Relaxed structures: amorphous Fe63Hf20B17

A learned potential made each cell by melting and quenching, and DFT then relaxed it at 0 K.

A cell of the glass, with its volume free (B16Fe62Hf20), relaxed in r2SCAN:
98
Lattice="10.7664 0 0 0 10.7664 0 0 0 10.7664" pbc="T T T"
Fe 1.437 6.408 0.027
Fe 9.867 2.898 0.128
Fe 2.808 1.959 0.335
Fe 5.777 9.214 0.282
Fe 6.808 5.386 0.426
B 7.963 9.547 0.377
Fe 6.789 0.689 0.451
Fe 5.234 2.716 0.455
Hf 4.232 7.121 0.588
Fe 3.235 4.38 0.807
Hf 9.769 5.466 1.039
Fe 0.426 1.237 1.128
Fe 7.591 3.273 1.32
Fe 0.164 8.006 1.512
B 2.133 8.034 1.466
Fe 9.696 9.98 1.569
Hf 4.287 0.206 1.742
Fe 8.444 7.773 1.677
Fe 1.08 3.621 1.758
Fe 1.682 10.113 1.765
Fe 8.656 1.306 1.871
B 3.678 2.69 2.146
Fe 6.366 6.881 2.169
Fe 6.994 9.751 2.247
B 5.268 8.669 2.364
Hf 5.421 4.321 2.609
Hf 1.799 6.038 2.641
Fe 3.35 8.641 2.834
Fe 2.044 1.72 2.946
Fe 9.703 3.251 2.917
Fe 6.403 1.552 2.955
Fe 8.215 5.549 3.108
B 10.073 6.906 3.058
B 7.599 3.495 3.427
Fe 2.924 4.022 3.678
Fe 9.372 8.72 3.659
Hf 10.581 0.617 3.806
Fe 1.022 8.437 3.762
Fe 10.702 5.211 4.101
Fe 7.029 7.998 4.054
Fe 2.551 10.501 4.108
Fe 7.967 10.562 4.097
Hf 4.379 6.779 4.201
Hf 4.157 2.047 4.644
B 6.485 3 4.637
Fe 8.365 1.914 4.664
Hf 5.168 9.708 4.655
Fe 0.819 3.122 4.752
Fe 6.569 5.296 4.843
B 2.921 8.552 4.878
Fe 2.22 5.483 5.405
Hf 9.018 6.927 5.485
Hf 8.824 4.064 5.57
Fe 6.359 0.985 5.692
Fe 10.494 9.604 5.752
B 8.998 0.361 5.904
Fe 1.538 0.896 5.858
B 1.95 9.512 5.899
Fe 1.164 7.529 6.049
Fe 7.813 9.331 6.099
Fe 6.079 7.423 6.264
Fe 3.595 0.068 6.737
Fe 6.296 3.157 6.692
Fe 0.389 5.069 6.71
Hf 4.567 5.097 6.767
Hf 2.395 3.154 6.939
Hf 10.261 2.136 7.333
Fe 7.144 5.396 7.267
Hf 3.602 8.02 7.287
Fe 7.792 1.231 7.447
Fe 5.76 9.798 7.369
Fe 10.056 7.917 7.491
B 8.027 3.364 7.795
Fe 9.255 10.199 7.84
Fe 7.709 7.793 8.015
Hf 1.218 9.897 8.177
Fe 1.188 6.773 8.396
Hf 5.388 1.372 8.597
Hf 9.305 5.308 8.657
Fe 2.772 1.307 8.778
Fe 5.629 6.316 8.92
B 5.7 8.396 8.93
Fe 4.021 3.518 9.111
Fe 6.492 4.035 9.202
Fe 3.225 5.725 9.217
Fe 7.266 9.902 9.207
Fe 4.027 9.957 9.377
Fe 0.533 1.364 9.563
Fe 7.951 2.17 9.623
Hf 1.27 3.924 9.69
Hf 9.841 8.26 9.974
Fe 9.321 0.249 10.152
Fe 7.213 7.506 10.329
Fe 2.048 8.631 10.308
B 2.142 0.01 10.412
B 8.262 4.131 10.426
B 4.935 4.873 10.437
B 0.485 10.158 10.699

A cell of the glass, with its volume free (B18Fe64Hf20), relaxed in r2SCAN:
102
Lattice="10.8432 0 0 0 10.8432 0 0 0 10.8432" pbc="T T T"
Fe 6.238 8.979 0.164
B 6.415 2.425 0.312
Fe 9.423 5.573 0.256
Fe 8.291 3.358 0.383
Fe 5.33 0.559 0.514
Fe 0.884 8.808 0.48
Fe 4.33 2.784 0.834
Hf 2.614 5.102 0.771
Fe 1.484 0.145 0.949
B 10.263 10.177 0.981
Fe 2.015 2.536 1.129
Fe 0.456 6.574 1.1
B 3.456 0.772 1.423
Hf 10.227 1.793 1.432
Hf 7.211 6.21 1.573
Fe 2.623 7.369 1.609
B 6.733 10.405 1.715
Fe 0.106 4.247 1.779
Fe 6.169 3.754 2.036
Fe 4.882 7.951 1.952
Fe 7.358 1.617 2.061
Fe 8.687 10.38 2.274
Fe 4.614 5.549 2.418
B 9.766 5.732 2.493
Fe 4.86 10.258 2.544
Fe 7.239 8.607 2.676
Hf 10.103 8.159 2.787
Fe 8.517 3.929 2.891
Fe 3.139 3.753 3.045
Fe 0.123 10.624 2.997
Fe 4.626 1.81 3.108
Fe 2.181 1.269 3.164
B 1.148 3.215 3.165
Hf 2.468 9.247 3.248
B 3.537 7.028 3.37
B 8.992 1.153 3.493
Hf 1.386 5.94 3.693
B 4.947 3.776 3.971
Fe 6.716 2.741 4.104
Fe 8.554 6.294 4.077
Hf 6.915 0.095 4.241
Fe 10.74 1.971 4.227
Fe 6.386 5.284 4.222
Fe 10.323 4.258 4.288
Hf 5.333 8.211 4.517
Fe 3.896 5.435 4.78
B 3.009 7.404 4.94
Fe 8.447 8.55 4.88
Fe 1.322 0.078 5.046
Fe 9.644 10.635 5.118
Hf 3.998 0.446 5.395
Fe 8.633 2.075 5.389
Fe 0.371 8.507 5.388
Hf 2.017 3.099 5.501
Fe 8.14 4.401 5.62
Fe 2.612 8.992 6.132
B 0.141 1.362 6.237
Hf 10.118 6.119 6.385
Hf 5.729 3.213 6.519
Fe 1.924 6.477 6.505
Fe 7.156 9.735 6.49
Fe 10.262 3.262 6.633
B 1.92 0.95 6.714
Fe 4.237 6.988 6.706
Hf 7.036 7.019 6.793
Fe 4.922 9.281 6.845
Fe 3.554 4.629 6.952
Fe 9.396 8.737 7.216
Fe 0.423 10.417 7.245
B 8.213 3.045 7.273
Fe 3.495 1.967 7.533
Hf 8.772 0.691 7.632
Fe 1.162 4.488 7.757
Fe 7.467 4.839 7.939
B 3.341 8.457 8.061
Fe 2.771 10.502 8.092
Fe 1.016 1.986 8.269
Fe 5.248 5.516 8.365
Hf 5.48 0.259 8.511
Hf 0.92 8.27 8.526
Fe 9.094 6.678 8.715
Fe 7.496 9.1 8.743
Fe 9.598 4.263 8.778
Fe 3.024 6.507 8.85
Fe 5.208 8.05 8.856
Fe 7.223 2.738 9.102
Hf 3.324 3.7 9.296
Fe 9.848 2.072 9.537
Fe 0.581 5.922 9.613
Fe 6.959 6.747 9.733
Fe 0 10.694 9.765
B 5.241 2.219 9.877
B 7.888 4.906 9.914
Fe 3.166 1.123 10.063
B 1.035 1.645 10.343
Fe 0.542 3.688 10.338
Fe 5.867 4.426 10.485
B 1.972 7.253 10.519
Hf 7.977 0.455 10.591
Hf 3.444 9.287 10.589
Fe 4.702 6.637 10.727
Hf 9.138 8.314 10.704

A cell of the glass, with its volume free (B16Fe62Hf20), relaxed in r2SCAN:
98
Lattice="10.7447 0 0 0 10.7447 0 0 0 10.7447" pbc="T T T"
Hf 10.02 8.447 0.154
Fe 8.049 2.187 0.306
Fe 0.787 4.207 0.359
B 1.025 10.157 0.447
Fe 5.565 2.63 0.542
Fe 6.993 7.867 0.538
Fe 9.974 0.409 0.642
Fe 1.668 1.359 0.7
Fe 1.033 6.463 0.799
Hf 4.142 6.478 0.821
B 6.595 0.969 1.059
Fe 3.076 3.28 1.136
Fe 4.297 8.971 1.139
Fe 9.116 5.968 1.218
Fe 4.148 0.734 1.321
B 2.162 7.709 1.904
Fe 7.519 3.604 2.142
Fe 5.097 4.359 2.148
Fe 8.456 8.716 2.141
Fe 2.305 9.793 2.053
Fe 6.232 10.097 2.074
Hf 10.427 2.896 2.157
B 0.05 5.33 2.306
Fe 6.939 6.052 2.496
Fe 0.372 0.132 2.678
Fe 10.677 7.435 2.69
Hf 8.394 0.596 2.812
B 3.543 7.887 2.918
Fe 2.569 1.684 3.09
Hf 2.347 5.557 3.088
Fe 5.688 8.159 3.056
Hf 5.614 1.944 3.253
Fe 8.973 4.723 3.548
Fe 4.056 10.207 3.613
Fe 4.837 6.089 3.714
Fe 8.561 7.128 3.942
B 7.637 9.015 3.931
Fe 1.612 8.288 4.042
Fe 9.867 9.516 4.209
Fe 10.383 1.74 4.395
Fe 0.06 5.636 4.396
Fe 8.116 2.612 4.534
Fe 4.134 3.766 4.462
B 10.461 7.647 4.884
Hf 1.592 3.351 5.131
Hf 1.591 0 5.174
Fe 6.548 7.548 5.201
Fe 3.914 1.495 5.316
Hf 6.718 4.892 5.348
Hf 3.947 8.077 5.326
Hf 6.24 10.434 5.26
Fe 6.078 2.323 6.016
Fe 9.77 3.874 5.999
Fe 4.022 5.558 6.003
Fe 8.445 8.765 5.959
B 3.896 10.333 6.14
Fe 9.248 6.422 6.163
Hf 9.142 0.72 6.308
Hf 1.421 6.345 6.366
B 7.944 3.005 6.599
Fe 0.132 8.888 6.575
B 5.471 6.777 6.882
Fe 0.593 2.058 7.235
Hf 3.691 3.356 7.341
B 1.095 4.086 7.45
Fe 5.776 8.925 7.426
Fe 2.666 0.936 7.548
Fe 7.376 6.994 7.532
Fe 5.008 0.669 7.571
Hf 2.664 9.103 7.833
Fe 7.94 4.701 7.894
Fe 10.183 5.369 8.077
Fe 3.788 6.874 8.074
Fe 7.472 10.569 8.145
Fe 9.168 2.548 8.22
Fe 5.497 5.139 8.204
Fe 9.116 8.817 8.197
Hf 6.571 2.449 8.737
Fe 0.385 7.547 8.685
B 0.231 3.654 8.897
Hf 0.267 10.687 8.872
Fe 1.933 2.598 9.337
Hf 2.016 5.467 9.277
Fe 5.694 7.337 9.321
B 7.38 8.619 9.256
B 8.74 0.993 9.48
Fe 8.511 6.71 9.524
Fe 4.021 1.764 9.698
B 3.905 8.289 9.797
Fe 4.26 4.141 9.989
Hf 5.54 10.214 9.962
Fe 9.192 4.234 10.14
B 10.391 6.031 10.116
Fe 2.896 10.471 10.11
Fe 10.416 2.206 10.175
Fe 2.011 8.359 10.575
Hf 6.769 5.029 10.654
Fe 7.951 10.295 10.735

A cell of the glass, with its volume free (B18Fe64Hf20), relaxed in r2SCAN:
102
Lattice="10.8516 0 0 0 10.8516 0 0 0 10.8516" pbc="T T T"
Fe 10.301 1.163 0.061
Fe 7.561 5.388 0.237
B 3.747 8.423 0.279
Hf 1.104 3.584 0.457
Hf 2.534 0.85 0.754
Hf 2.493 6.443 0.783
Fe 0.237 9.119 0.849
Fe 6.833 0.774 0.948
Fe 9.004 3.517 0.894
B 0.026 7.072 0.883
Fe 4.852 10.115 0.889
Fe 6.349 3.319 1.018
Fe 8.801 7.311 1.115
Fe 3.833 3.572 1.277
Fe 5.426 5.524 1.335
B 6.804 6.969 1.784
Fe 7.091 9.132 1.807
Fe 8.851 0.273 1.955
Fe 10.521 5.418 1.969
Fe 2.625 9.083 2.041
B 9.297 9.157 2.016
Fe 10.327 2.062 2.217
Fe 4.704 7.844 2.337
Fe 4.748 1.491 2.356
Fe 7.522 5.148 2.601
Fe 7.53 2.413 2.745
B 3.969 5.634 2.652
Fe 1.955 2.084 2.889
B 0.388 3.673 2.887
Fe 10.543 7.757 2.949
Fe 2.204 4.432 2.971
B 4.472 10.021 2.997
Hf 0.494 10.532 3.002
B 3.033 0.167 3.244
Fe 6.633 0.179 3.24
Fe 5.542 4 3.415
B 9.2 6.073 3.466
Fe 9.261 3.928 3.625
Fe 7.653 7.46 3.59
Hf 2.187 6.863 3.826
Fe 8.61 9.578 4.031
B 5.838 1.995 4.055
B 3.845 4.845 4.17
Fe 0.185 5.297 4.345
Fe 5.947 8.982 4.34
Fe 5.102 6.575 4.446
Hf 9.248 1.428 4.522
Fe 3.723 2.704 4.577
Fe 4.666 0.465 4.841
Fe 0.818 2.962 4.818
Fe 2.057 0.756 5.083
Fe 7.375 5.494 5.057
Fe 0.607 8.893 5.063
Hf 3.365 9.054 5.086
Fe 7.09 2.988 5.295
B 0.243 0.067 5.397
Fe 7.03 0.208 5.58
Fe 2.443 4.799 5.556
Hf 9.587 7.144 5.613
Fe 9.283 3.929 6.006
B 3.313 6.64 6.102
Fe 7.402 8.536 6.217
Hf 4.998 4.567 6.338
Fe 9.398 10.255 6.264
Fe 1.232 7.035 6.542
Fe 10.848 1.675 6.691
Fe 0.524 4.667 6.682
Fe 3.468 0.192 6.862
Fe 8.433 1.807 7.056
Hf 2.447 2.619 7.107
Fe 5.505 9.87 7.079
Fe 7.584 6.295 7.441
Hf 5.202 7.289 7.397
Hf 1.126 10.089 7.519
Hf 5.612 1.735 7.586
Fe 7.476 3.914 7.581
Fe 2.86 8.262 7.685
Fe 9.223 8.538 7.882
Fe 7.659 10.597 7.919
Fe 9.913 5.892 8.054
Hf 2.618 5.55 8.401
B 7.057 8.697 8.548
Fe 9.836 0.461 8.575
Hf 10.301 3.317 8.715
Fe 4.426 9.208 9.139
Fe 3.642 0.488 9.179
Fe 1.255 1.339 9.23
B 8.32 4.881 9.206
Hf 0.471 7.701 9.404
Hf 5.5 4.448 9.502
Fe 8.325 7.054 9.529
Fe 3.213 2.801 9.597
B 3.179 7.615 9.658
Fe 6.182 10.54 9.729
Hf 7.78 2.089 9.773
B 0.291 10.273 9.936
Fe 2.201 9.494 10.292
Hf 8.705 9.676 10.396
B 3.195 4.557 10.466
Fe 10.111 5.491 10.469
Hf 5.939 7.641 10.536
Fe 5.075 1.79 10.596
